Relaxed surfaces of Ta5Mo4B2 (Cmmm)

Miller indices refer to the conventional cell with roughly a = 3.2 Å, b = 31.1 Å, c = 3.2 Å. A slab's termination, or an adsorbate's site, needn't be the most stable one. Unless it was free, the lattice is the bulk crystal's, which may come from another functional.

A (111) slab (10 B, 20 Mo and 25 Ta atoms), relaxed in r2SCAN:
55
Lattice="4.5414 0 0 1.1191 15.6353 0 0 0 25.0162" pbc="T T F"
B 1.058 8.629 7.582
Mo 1.082 10.992 7.629
Ta 3.297 9.384 7.681
Ta 3.39 12.59 7.827
Mo 1.147 14.199 7.879
Ta 2.305 0.183 8.049
Mo 4.566 1.781 8.086
Ta 2.272 3.414 8.259
Mo 4.52 4.997 8.266
B 4.49 7.465 8.36
Ta 2.219 6.685 8.508
B 3.363 8.381 9.77
Ta 1.094 9.2 9.856
Mo 3.375 10.831 9.9
Ta 1.127 12.44 10.023
Mo 3.412 14.028 10.118
Ta 0.031 0.011 10.242
Mo 2.297 1.632 10.323
Ta 4.559 3.236 10.437
Mo 2.278 4.842 10.542
Ta 4.539 6.49 10.68
B 2.261 7.305 10.77
B 1.141 8.198 12.008
Ta 3.41 9.007 12.082
Mo 1.145 10.65 12.191
Ta 3.418 12.251 12.304
Mo 1.149 13.849 12.402
Ta 3.422 15.47 12.508
Mo 4.576 1.457 12.614
Ta 2.307 3.054 12.712
Mo 4.58 4.656 12.825
Ta 2.315 6.298 12.935
B 4.584 7.108 13.008
B 3.464 8 14.246
Ta 1.187 8.816 14.336
Mo 3.447 10.464 14.474
Ta 1.166 12.069 14.579
Mo 3.428 13.673 14.693
Ta 1.153 15.295 14.775
Mo 2.313 1.278 14.898
Ta 4.598 2.865 14.993
Mo 2.351 4.474 15.116
Ta 4.632 6.105 15.161
B 2.362 6.925 15.246
Ta 3.507 8.621 16.509
B 1.235 7.841 16.656
Mo 1.206 10.308 16.75
Ta 3.454 11.892 16.758
Mo 1.16 13.524 16.93
Ta 3.42 15.123 16.967
Mo 4.578 1.107 17.137
Ta 2.335 2.715 17.189
Ta 2.429 5.922 17.335
Mo 4.644 4.313 17.387
B 4.667 6.677 17.434

A (101) slab (20 B, 40 Mo and 50 Ta atoms), relaxed in r2SCAN:
110
Lattice="4.5414 0 0 0 31.1881 0 0 0 25.1171" pbc="T T F"
Mo 2.327 1.607 7.507
Mo 2.262 4.807 7.463
Mo 2.262 26.381 7.463
Mo 2.327 29.581 7.507
Ta 0.062 0 7.572
Ta 0.029 3.214 7.561
Ta 4.479 6.411 7.628
B 2.24 7.169 7.575
B 2.24 24.019 7.575
Ta 4.479 24.777 7.628
Ta 0.029 27.974 7.561
B 1.134 8.278 8.427
B 1.134 22.91 8.427
Mo 1.162 10.741 8.509
Mo 1.21 13.979 8.534
Mo 1.21 17.209 8.534
Mo 1.162 20.447 8.509
Ta 3.403 9.044 8.632
Ta 3.457 12.334 8.601
Ta 3.492 15.594 8.603
Ta 3.457 18.854 8.601
Ta 3.403 22.144 8.632
Mo 0.016 4.814 9.746
Mo 0.016 26.374 9.746
Ta 2.332 0 9.774
Mo 0.052 1.617 9.76
Ta 2.309 3.202 9.763
Ta 2.276 6.443 9.805
B 0.004 7.266 9.778
B 0.004 23.922 9.778
Ta 2.276 24.745 9.805
Ta 2.309 27.986 9.763
Mo 0.052 29.571 9.76
B 3.445 8.27 10.848
Ta 1.181 9.088 10.815
Mo 3.462 10.744 10.785
Ta 1.203 12.355 10.784
Mo 3.483 13.965 10.771
Ta 1.217 15.594 10.797
Mo 3.483 17.223 10.771
Ta 1.203 18.833 10.784
Mo 3.462 20.444 10.785
Ta 1.181 22.1 10.815
B 3.445 22.918 10.848
Ta 0.061 0 12.05
Mo 2.329 4.83 12.042
Ta 0.052 6.477 12.039
B 2.325 7.288 12.024
B 2.325 23.9 12.024
Ta 0.052 24.711 12.039
Mo 2.329 26.358 12.042
Mo 2.331 1.625 12.05
Ta 0.059 3.225 12.052
Ta 0.059 27.963 12.052
Mo 2.331 29.563 12.05
B 1.227 8.306 13.093
Ta 3.5 9.117 13.078
Mo 1.223 10.764 13.075
Ta 3.493 12.369 13.065
Mo 1.221 13.969 13.067
Ta 3.491 15.594 13.067
Mo 1.221 17.219 13.067
Ta 3.493 18.819 13.065
Mo 1.223 20.424 13.075
Ta 3.5 22.071 13.078
B 1.227 22.882 13.093
Ta 2.335 0 14.32
Mo 0.069 1.629 14.346
Ta 2.349 3.239 14.333
Mo 0.09 4.85 14.332
Ta 2.371 6.506 14.302
B 0.107 7.324 14.269
B 0.107 23.864 14.269
Ta 2.371 24.682 14.302
Mo 0.09 26.338 14.332
Ta 2.349 27.949 14.333
Mo 0.069 29.559 14.346
B 3.548 8.328 15.339
Ta 1.276 9.151 15.312
Ta 1.22 15.594 15.343
Ta 1.276 22.037 15.312
B 3.548 22.86 15.339
Mo 3.536 10.78 15.371
Ta 1.243 12.392 15.354
Mo 3.5 13.977 15.357
Mo 3.5 17.211 15.357
Ta 1.243 18.796 15.354
Mo 3.536 20.408 15.371
Ta 0.06 0 16.514
Ta 0.095 3.26 16.516
Ta 0.149 6.55 16.485
Ta 0.149 24.638 16.485
Ta 0.095 27.928 16.516
Mo 2.342 1.615 16.583
Mo 2.39 4.853 16.609
Mo 2.39 26.335 16.609
Mo 2.342 29.573 16.583
B 2.418 7.316 16.69
B 2.418 23.872 16.69
B 1.312 8.425 17.542
Ta 3.614 9.183 17.489
Ta 3.49 15.594 17.546
Ta 3.614 22.005 17.489
B 1.312 22.763 17.542
Ta 3.523 12.38 17.556
Mo 1.225 13.987 17.61
Mo 1.225 17.201 17.61
Ta 3.523 18.808 17.556
Mo 1.29 10.787 17.654
Mo 1.29 20.401 17.654

A (0 10 1) slab (10 B, 20 Mo and 25 Ta atoms), relaxed in r2SCAN:
55
Lattice="3.1882 0 0 -1.5941 22.4646 0 0 0 24.6128" pbc="T T F"
B 0.001 4.604 7.538
Mo 0.001 22.224 7.713
Ta 0.001 2.103 7.777
Mo 0 17.741 7.822
Ta 1.594 20 7.823
B 1.595 3.915 7.904
Mo 0 8.709 7.924
Mo 0 13.201 7.918
Ta 1.594 15.474 7.948
Ta 1.595 6.317 8.027
Ta 1.594 10.946 7.987
B 0 6.96 9.665
Mo 1.594 2.179 9.88
Ta 0.001 4.525 9.903
Mo 0 20.062 10.028
Ta 1.595 22.331 9.969
Mo 0 15.512 10.13
Ta 1.594 17.794 10.09
Ta 1.594 8.666 10.219
Mo 0 10.97 10.184
Ta 1.594 13.239 10.184
B 1.595 6.238 10.375
B 0 9.267 11.954
Ta 0 6.848 12.091
Ta 0.001 2.24 12.184
Mo 1.594 4.529 12.151
Mo 0 22.429 12.238
Ta 1.594 20.137 12.306
Ta 1.594 15.569 12.429
Mo 0 17.844 12.375
Ta 1.594 10.961 12.522
Mo 0 13.279 12.462
B 1.594 8.542 12.659
B -0.001 11.571 14.238
Ta 0 4.569 14.429
Mo 1.594 6.839 14.429
Ta 0 9.143 14.394
Ta 0 0.015 14.522
Mo 1.594 2.297 14.482
Ta 1.594 17.942 14.644
Mo 0 20.211 14.585
Ta 1.593 13.283 14.709
Mo 0 15.63 14.732
B 1.594 10.849 14.947
Ta 0 6.863 16.626
Ta 0 11.491 16.586
Ta 0 2.335 16.665
Mo 1.594 4.607 16.695
Mo 1.594 9.1 16.689
B -0.001 13.893 16.708
Mo 1.594 0.068 16.791
Ta 1.594 15.706 16.835
Ta 1.594 20.274 16.79
Mo -0.001 18.049 16.899
B 1.594 13.205 17.075

A (131) slab (20 B, 40 Mo and 50 Ta atoms), relaxed in r2SCAN:
110
Lattice="4.5414 0 0 2.1734 31.9232 0 0 0 25.9909" pbc="T T F"
Ta 0.077 0.146 7.735
Mo 2.333 1.651 7.903
Mo 5.68 17.684 7.99
Ta 4.579 3.208 8.235
B 3.363 8.439 8.25
Ta 3.39 19.242 8.233
B 2.177 24.404 8.246
Mo 2.285 4.783 8.452
Ta 1.06 9.163 8.458
Mo 5.639 20.729 8.474
Ta 4.415 25.128 8.458
Mo 3.385 10.763 8.617
Mo 2.197 26.733 8.626
B 2.26 7.174 8.842
B 5.615 23.138 8.843
Ta 4.528 6.396 8.901
Ta 3.343 22.374 8.901
Ta 1.147 12.315 9.023
Ta 4.501 28.266 9.034
Mo 3.439 13.894 9.287
Mo 2.248 29.858 9.338
Ta 1.157 15.475 9.661
Ta 4.517 31.427 9.667
Mo 3.416 17.07 9.874
Mo 4.608 1.12 10.043
Ta 5.68 18.649 10.346
Ta 2.326 2.697 10.358
B 1.123 7.889 10.389
B 4.482 23.847 10.39
Ta 3.399 8.681 10.587
Ta 2.211 24.643 10.586
Mo 4.583 4.272 10.669
Mo 3.398 20.219 10.661
Mo 1.136 10.292 10.848
Mo 4.493 26.25 10.858
Ta 2.302 5.883 11.025
Ta 5.657 21.844 11.026
B 4.566 6.674 11.227
Ta 3.427 11.872 11.184
B 3.38 22.629 11.224
Ta 2.241 27.83 11.204
Mo 1.161 13.424 11.488
Mo 4.52 29.367 11.547
Ta 3.435 15.002 11.837
Ta 2.254 30.943 11.924
Mo 1.161 16.578 12.188
Mo 2.348 0.604 12.258
Ta 4.615 2.191 12.581
B 3.445 7.381 12.578
Ta 3.43 18.149 12.558
B 2.262 23.343 12.579
Ta 1.172 8.171 12.762
Ta 4.529 24.131 12.757
Mo 2.343 3.759 12.909
Mo 5.699 19.723 12.899
Mo 3.448 9.781 13.082
Mo 2.264 25.74 13.092
Ta 4.618 5.369 13.229
Ta 3.435 21.332 13.234
B 2.345 6.159 13.413
Ta 1.175 11.349 13.41
B 5.702 22.12 13.412
Ta 4.534 27.314 13.432
Mo 3.443 12.936 13.733
Mo 2.261 28.884 13.803
Ta 1.169 14.519 14.067
Ta 4.529 30.46 14.154
Mo 3.443 16.096 14.444
Mo 0.088 0.116 14.503
Ta 2.364 1.667 14.807
B 1.225 6.865 14.764
Ta 5.722 17.632 14.787
B 4.584 22.834 14.766
Ta 3.488 7.656 14.966
Ta 2.307 23.618 14.965
Mo 4.655 3.247 15.143
Mo 3.471 19.213 15.133
Mo 1.208 9.267 15.322
Mo 4.566 25.244 15.33
Ta 2.391 4.858 15.404
Ta 5.753 20.82 15.405
B 4.667 5.651 15.602
Ta 3.464 10.842 15.632
B 3.482 21.615 15.601
Ta 2.284 26.814 15.645
Mo 1.182 12.42 15.948
Mo 4.548 28.393 16.117
Ta 3.447 14.036 16.324
Ta 2.265 29.987 16.33
Mo 1.174 15.605 16.653
Mo 4.525 31.568 16.704
Ta 0.102 1.224 16.968
Ta 3.463 17.196 16.957
B 3.53 6.365 17.149
Ta 1.262 7.143 17.09
B 2.349 22.324 17.148
Ta 4.62 23.089 17.09
Mo 2.405 2.776 17.374
Mo 5.767 18.73 17.365
Ta 4.73 4.376 17.533
Mo 3.505 8.757 17.539
Ta 3.548 20.335 17.533
Mo 2.325 24.733 17.517
B 2.427 5.101 17.741
B 5.787 21.058 17.745
Ta 1.211 10.332 17.756
Ta 4.574 26.221 17.757
Mo 2.284 27.778 18.001
Mo 3.458 11.889 18.088
Ta 1.171 13.393 18.256

A (170) slab (8 B, 16 Mo and 20 Ta atoms), relaxed in r2SCAN:
44
Lattice="3.2341 0 0 0 19.1753 0 0 0 25.4997" pbc="T T F"
Ta 0 18.217 7.659
Mo 1.617 16.047 7.812
Ta 0 13.786 8.248
B 1.617 0.398 8.613
Mo 1.617 11.55 8.555
Ta 0 9.326 8.952
Mo 1.617 7.11 9.225
B 1.617 17.937 9.321
Ta 0 4.886 9.604
Mo 1.617 2.623 9.821
Ta 0 16.398 10.09
Ta 0 0.324 10.29
Mo 1.617 14.13 10.375
Ta 0 11.897 10.761
Mo 1.617 9.667 11.126
B 1.617 17.872 11.133
Ta 0 7.436 11.449
Mo 1.617 5.194 11.766
B 1.617 16.131 11.837
Ta 0 2.954 12.081
Mo 1.617 0.734 12.516
Ta 0 14.543 12.635
Ta 0 17.619 12.865
Mo 1.617 12.253 12.984
Ta 0 10.033 13.419
Mo 1.617 7.793 13.733
B 1.617 16.032 13.662
Ta 0 5.551 14.051
Mo 1.617 3.32 14.374
B 1.617 14.29 14.366
Ta 0 1.091 14.738
Mo 1.617 18.033 15.125
Ta 0 12.664 15.21
Ta 0 15.765 15.41
Mo 1.617 10.365 15.679
Ta 0 8.102 15.896
B 1.617 14.226 16.179
Mo 1.617 5.878 16.275
Ta 0 3.661 16.547
Mo 1.617 1.437 16.944
B 1.617 12.59 16.887
Ta 0 18.377 17.252
Mo 1.617 16.116 17.688
Ta 0 13.946 17.841

A (151) slab (10 B, 20 Mo and 25 Ta atoms), relaxed in r2SCAN:
55
Lattice="4.5414 0 0 1.0543 16.595 0 0 0 25.4924" pbc="T T F"
Ta 2.134 7.025 7.68
Mo 4.386 8.499 8.04
Mo 2.207 1.689 8.18
B 0.923 12.128 8.26
Ta 4.465 3.181 8.599
Ta 3.161 12.821 8.551
Ta 2.087 10.026 8.665
B 4.358 10.821 8.716
Mo 0.946 14.391 8.917
Mo 2.178 4.65 9.056
Ta 4.429 6.189 9.529
Ta 3.246 15.873 9.513
Mo 4.471 0.822 9.957
Mo 2.146 7.678 10.126
B 3.23 11.31 10.311
Ta 2.198 2.342 10.629
Ta 0.962 12.073 10.614
Ta 4.406 9.241 10.673
B 2.129 9.995 10.992
Mo 3.238 13.622 11.079
Mo 4.464 3.85 11.151
Ta 0.984 15.136 11.612
Ta 2.187 5.361 11.714
Mo 2.204 0.023 12.166
Mo 4.453 6.87 12.246
B 1.01 10.518 12.411
Ta 4.477 1.553 12.746
Ta 3.281 11.268 12.696
Ta 2.185 8.433 12.796
B 4.456 9.184 13.081
Mo 1.013 12.831 13.246
Mo 2.208 3.083 13.326
Ta 3.279 14.34 13.778
Ta 4.482 4.565 13.88
Mo 5.543 15.852 14.342
Mo 2.228 6.08 14.413
B 3.337 9.706 14.501
Ta 1.06 10.46 14.819
Ta 2.213 0.764 14.863
Ta 4.504 7.628 14.879
B 2.236 8.391 15.181
Mo 3.32 12.023 15.367
Mo 4.482 2.284 15.535
Ta 2.22 3.829 15.98
Ta 1.037 13.513 15.964
Mo 3.288 15.052 16.437
Mo 4.52 5.31 16.576
B 1.108 8.881 16.776
Ta 3.379 9.675 16.828
Ta 2.305 6.88 16.942
Ta 5.542 16.52 16.894
B 4.543 7.574 17.233
Mo 2.205 1.417 17.313
Mo 1.08 11.202 17.453
Ta 3.332 12.676 17.813
